Relaxed surfaces of LiBi3SiO7 (P63)

Miller indices refer to the conventional cell with roughly a = 8.6 Å, c = 5.2 Å. A slab's termination, or an adsorbate's site, needn't be the most stable one. Unless it was free, the lattice is the bulk crystal's, which may come from another functional.

A (11-20) slab (18 Bi, 6 Li, 42 O and 6 Si atoms), relaxed in r2SCAN with the first 24 atoms held:
72
Lattice="5.2175 0 0 0 14.7102 0 0 0 26.7186" pbc="T T F"
Bi 0.923 12.744 11.476
O 1.631 0.628 11.794
Bi 0.923 6.708 11.757
O 2.78 4.417 11.915
O 4.24 13.668 12.032
O 0.171 10.814 12.216
Bi 0.923 2.614 12.598
O 4.24 1.67 13.121
O 0.171 8.313 13.058
Li 2.603 0 13.359
Li 5.212 0 13.359
Si 3.404 4.903 13.359
O 5.025 4.903 13.359
Si 0.795 9.807 13.359
O 2.417 9.807 13.359
O 1.631 13.04 13.598
O 2.78 6.397 13.66
Bi 3.532 12.097 14.121
O 2.78 3.896 14.503
O 1.631 1.042 14.686
O 0.171 10.293 14.804
O 4.24 14.082 14.925
Bi 3.532 8.003 14.962
Bi 3.532 1.966 15.242
Bi 0.946 5.317 7.342
O 1.456 7.744 7.447
O 2.607 12.117 7.488
Li 3.324 7.567 7.646
Bi 1.076 13.837 7.731
O 4.282 5.975 7.845
O 0.351 3.319 7.967
Bi 1.067 9.528 8.355
O 4.274 8.899 8.769
O 4.994 12.573 8.848
O 0.35 0.814 8.877
Si 3.36 12.347 8.897
Li 5.202 7.137 9.093
Si 0.827 2.363 9.177
O 2.614 13.819 9.291
O 1.547 5.564 9.372
O 2.429 2.449 9.467
Bi 3.513 4.721 9.819
O 2.988 11.258 10.036
O 1.552 8.612 10.288
O 0.025 2.796 10.571
Bi 3.514 0.801 10.694
O 4.272 6.754 10.749
Bi 3.58 9.231 10.832
Bi 0.971 5.479 15.886
O 1.663 7.956 15.97
Bi 0.905 13.91 16.024
O 2.634 11.914 16.147
O 4.161 6.098 16.431
O 0.379 3.452 16.683
Bi 0.904 9.989 16.9
O 4.156 9.147 17.347
O 5.037 12.262 17.252
O 0.005 0.891 17.427
Si 3.436 12.347 17.541
Li 2.593 7.573 17.625
Si 0.751 2.363 17.821
O 2.959 13.897 17.841
O 2.385 2.137 17.87
O 1.666 5.811 17.95
Bi 3.676 5.182 18.364
O 2.96 11.392 18.752
O 1.673 8.735 18.874
Bi 3.685 0.873 18.987
Li 0.715 7.143 19.072
O 5.216 2.594 19.231
O 4.065 6.966 19.272
Bi 3.554 9.394 19.377

A (10-10) slab (12 Bi, 4 Li, 28 O and 4 Si atoms), relaxed in r2SCAN:
48
Lattice="5.2175 0 0 0 8.4929 0 0 0 28.7338" pbc="T T F"
O 3.198 5.464 7.541
O 2.715 2.831 7.642
Bi 3.65 7.458 7.954
Si 3.506 4.065 8.302
Bi 0.87 1.896 8.399
O 5.133 3.854 8.461
O 1.761 7.792 8.692
O 4.141 1.258 9.647
O 2.965 4.23 9.868
O 4.315 6.96 9.919
Bi 0.979 5.782 9.955
Li 2.554 0.009 10.291
O 1.502 1.691 10.484
Li 0.01 0.065 10.641
Bi 3.39 2.546 11.11
O 1.634 7.26 11.534
O 0.304 4.592 11.759
O 4.196 0.168 12.331
Bi 3.432 6.666 12.529
Si 0.681 4.236 13.284
Bi 0.755 0.722 13.447
O 2.309 4.203 13.519
O 0.014 2.777 13.672
O 5.182 5.325 14.297
O 2.574 7.414 14.437
O 2.623 1.47 15.062
O 4.918 0.044 15.214
Bi 3.364 3.524 15.286
Si 3.29 0.011 15.449
Bi 0.824 6.074 16.205
O 1.587 4.079 16.403
O 2.913 8.148 16.975
O 4.243 5.479 17.2
Bi 0.781 1.7 17.624
Li 2.619 4.182 18.092
O 4.111 2.556 18.249
Li 5.163 4.237 18.443
O 1.706 5.78 18.815
Bi 3.587 6.957 18.779
O 0.356 0.016 18.866
O 1.532 2.989 19.087
O 4.37 4.947 20.042
O 2.525 0.393 20.273
Bi 3.478 2.35 20.335
Si 0.897 0.181 20.432
Bi 1.041 5.281 20.78
O 0.106 1.415 21.091
O 0.589 7.276 21.193

A (10-11) slab (18 Bi, 6 Li, 42 O and 6 Si atoms), relaxed in r2SCAN with the first 26 atoms held:
72
Lattice="8.4929 0 0 4.2465 9.0178 0 0 0 27.0791" pbc="T T F"
Bi 6.61 2.138 11.338
Bi 6.129 6.439 11.486
Li 4.246 9.014 11.718
O 4.008 7.09 11.891
O 5.39 4.43 11.989
Bi 2.644 1.062 12.101
O 8.732 2.306 12.087
O 2.802 4.005 12.29
O 8.192 8.336 12.417
Si 4.246 3.969 13.08
Bi 9.254 4.175 13.091
O 6.927 0.431 13.417
O 4.547 2.39 13.436
O 9.937 6.72 13.562
O 1.327 0.094 13.656
Li 8.493 1.506 13.846
Si 8.493 7.478 13.79
O 7.349 6.295 13.864
Bi 11.978 7.42 13.988
O 4.246 4.907 14.403
O 7.166 3.303 14.578
O 1.566 2.965 14.817
Bi 5.849 1.515 14.978
O 8.493 8.416 15.112
Bi 6.61 5.157 15.594
Bi 1.883 0.44 15.741
Bi 6.11 3.34 7.443
Li 3.844 6.408 7.711
O 5.391 1.418 7.845
O 4.374 4.389 7.775
O 4.792 8.097 7.843
O 8.006 5.213 7.944
Bi 6.952 7.214 7.934
O 2.787 0.894 8.022
Bi 0.746 0.98 8.721
Si 4.211 0.867 8.821
O 8.629 8.242 9.118
O 9.837 3.633 9.181
Si 8.426 4.466 9.329
O 11.252 6.336 9.295
O 7.191 3.295 9.402
O 5.797 6.26 9.406
Li 4.27 7.508 9.689
Bi 3.315 4.307 9.756
O 4.222 1.704 10.209
O 7.127 0.257 10.327
O 1.487 0.023 10.493
O 8.442 5.391 10.656
Bi 10.086 7.482 10.73
Li 8.548 2.962 15.916
O 8.123 0.99 16.118
O 5.5 7.372 16.179
O 8.691 5.271 16.281
O 11.43 7.085 16.624
O 3.892 2.199 16.668
Bi 2.495 4.012 16.662
Si 4.391 6.937 17.31
Bi 9.375 6.916 17.545
O 9.565 2.717 17.605
O 4.684 5.359 17.682
O 5.745 0.751 17.887
Si 4.311 1.495 18.081
Bi 7.846 1.404 18.199
O 6.976 3.46 18.161
O 3.18 0.304 18.343
Li 8.707 4.287 18.356
O 10.223 5.354 18.552
O 4.635 7.905 18.624
O 7.222 6.336 19.028
O 4.326 2.617 19.258
Bi 5.55 4.379 19.335
Bi 6.477 8.072 19.711
